Relaxed crystal structures

Ba4Ga2O7 (P21/c), relaxed in r2SCAN+rVV10:
{"group": "P2_1/c", "cell": {"a": 17.617, "b": 10.63, "c": 7.224, "beta": 99.23}, "sites": [["Ba", "4e", 0.0726, 0.0903, 0.6819], ["Ba", "4e", 0.1004, 0.7175, 0.513], ["Ba", "4e", 0.2466, 0.2136, 0.9536], ["Ba", "4e", 0.2503, 0.5417, 0.7917], ["Ba", "4e", 0.4025, 0.7386, 0.5531], ["Ba", "4e", 0.4204, 0.1031, 0.6764], ["Ga", "4e", 0.0664, 0.0764, 0.2033], ["Ga", "4e", 0.2632, 0.5606, 0.2952], ["Ga", "4e", 0.412, 0.07, 0.1883], ["O", "2a", 0, 0, 0], ["O", "4e", 0.0046, 0.6661, 0.1863], ["O", "4e", 0.0994, 0.5649, 0.8442], ["O", "4e", 0.1442, 0.1841, 0.1761], ["O", "4e", 0.1801, 0.5324, 0.4124], ["O", "4e", 0.2643, 0.0622, 0.6162], ["O", "4e", 0.2786, 0.7218, 0.2251], ["O", "4e", 0.3483, 0.1803, 0.286], ["O", "4e", 0.3501, -0.0008, 0.9725], ["O", "4e", 0.4248, 0.5651, 0.8522], ["O", "4e", 0.4978, 0.1533, 0.1447]]}

SrGa2Ge2O8 (P21/c), relaxed in r2SCAN+rVV10:
{"group": "P2_1/c", "cell": {"a": 8.581, "b": 9.652, "c": 9.123, "beta": 90.48}, "sites": [["Sr", "4e", 0.2501, 0.0879, 0.1182], ["Ga", "4e", 0.07, 0.6936, 0.0511], ["Ga", "4e", 0.4322, 0.0752, 0.7377], ["Ge", "4e", 0.0621, 0.079, 0.7451], ["Ge", "4e", 0.4404, 0.6988, 0.0552], ["O", "4e", 0.0154, 0.0804, 0.308], ["O", "4e", 0.0684, 0.6261, 0.6162], ["O", "4e", 0.0717, 0.1967, 0.601], ["O", "4e", 0.2445, 0.0745, 0.8335], ["O", "4e", 0.2616, 0.6341, -0.003], ["O", "4e", 0.4219, 0.1965, 0.5853], ["O", "4e", 0.432, 0.6285, 0.6145], ["O", "4e", 0.483, 0.0934, 0.3042]]}

NdGa3(BO3)4 (R3), relaxed in r2SCAN+rVV10:
{"group": "R3", "cell": {"a": 9.49, "c": 7.469}, "sites": [["Nd", "3a", 0, 0, 0.014], ["Ga", "9b", 0.5544, 0.0039, 0.0007], ["B", "3a", 0, 0, 0.5], ["B", "9b", 0.443, -0.0026, 0.4998], ["O", "9b", 0.5932, 0.0067, 0.4927], ["O", "9b", 0.8529, -0.0028, 0.499], ["O", "9b", 0.0297, 0.2227, 0.1901], ["O", "9b", 0.2095, 0.0273, 0.8146]]}
